Relaxed structures from a DFT study of the aqueous cleavage of the Si-N bond of SiH3-NHSiH3 (a cluster model of hydrogen-rich nitride or polysilazane) by OH⁻; 3 further explicit waters

They can include metastable forms and fragments. Learned potentials proposed many of the starting structures.

The reactants' complex (14 H, 1 N, 4 O and 2 Si atoms, charge -1, singlet), relaxed in B3LYP-D4 in a continuum of water:
21
pbc="F F F"
Si -0.967 0.62 -2.715
N -0.857 0.452 -0.995
Si -2.147 0.241 0.14
O 0.805 -2.061 -0.502
O 1.614 1.529 0.204
O 0.712 -0.764 3.409
O 2.223 -0.735 1.281
H -1.247 2.013 -3.16
H -2.071 -0.246 -3.198
H 0.313 0.2 -3.337
H -0.009 0.887 -0.584
H -1.643 -0.459 1.349
H -3.207 -0.571 -0.506
H -2.756 1.523 0.59
H 0.193 -1.35 -0.771
H 1.427 2.142 0.93
H 1.907 0.657 0.656
H 1.327 -0.765 2.599
H -0.181 -0.786 3.035
H 3.165 -0.922 1.397
H 1.399 -1.606 0.175

The products' complex (14 H, 1 N, 4 O and 2 Si atoms, charge -1, singlet), relaxed in B3LYP-D4 in a continuum of water:
21
pbc="F F F"
Si -2.613 0.74 1.213
N -2.072 1.251 -0.351
Si 1.403 -1.553 1.09
O 3.21 -0.909 -2.122
O 1.287 -0.789 -0.323
O -1.002 -1.071 -1.708
O 0.929 1.832 -0.332
H -2.837 1.836 2.2
H -1.583 -0.167 1.773
H -3.897 0.013 1.052
H -2.713 1.821 -0.905
H 0.284 -2.52 1.325
H 2.667 -2.346 1.215
H 1.389 -0.616 2.258
H 2.485 -0.858 -1.426
H -1.128 1.656 -0.388
H 1.083 0.839 -0.296
H -0.136 -1.023 -1.217
H -1.5 -0.309 -1.33
H 1.251 2.166 0.518
H 3.494 0.008 -2.247

An intermediate (14 H, 1 N, 4 O and 2 Si atoms, charge -1, singlet), relaxed in B3LYP-D4 in a continuum of water:
21
pbc="F F F"
Si -2.331 -1.259 0.339
N -0.849 -0.406 0.098
Si -0.373 0.175 -1.507
O 0.156 2.704 1.478
O 1.353 -2.296 0.636
O 0.909 1.252 -0.662
O 2.96 0 0.511
H -2.535 -1.39 1.808
H -3.532 -0.579 -0.218
H -2.296 -2.629 -0.235
H -0.491 0.099 0.909
H -0.968 1.398 -2.152
H -1.48 -0.759 -2.133
H 0.713 -0.487 -2.308
H 0.42 2.184 0.67
H 0.537 -1.787 0.43
H 2.034 -1.587 0.653
H -0.807 2.611 1.522
H 1.314 1.852 -1.305
H 3.067 0.411 1.382
H 2.2 0.494 0.085

An intermediate (14 H, 1 N, 4 O and 2 Si atoms, charge -1, singlet), relaxed in B3LYP-D4 in a continuum of water:
21
pbc="F F F"
Si 0.275 2.757 0.723
N 1.064 1.192 0.725
Si -0.246 -0.53 1.347
O -1.161 -3.285 -0.806
O -0.349 -1.235 -2.484
O -1.18 -1.964 1.697
O 1.627 0.201 -1.805
H -0.475 2.929 1.991
H -0.664 2.782 -0.422
H 1.237 3.88 0.588
H 1.896 1.152 1.321
H 0.919 -1.293 0.857
H -1.188 0.125 0.406
H -0.163 0.085 2.695
H -1.216 -2.884 0.089
H -1.106 -0.635 -2.554
H 0.461 -0.622 -2.216
H -2.085 -1.806 2.007
H -0.855 -2.548 -1.39
H 1.861 0.811 -2.519
H 1.349 0.886 -0.248
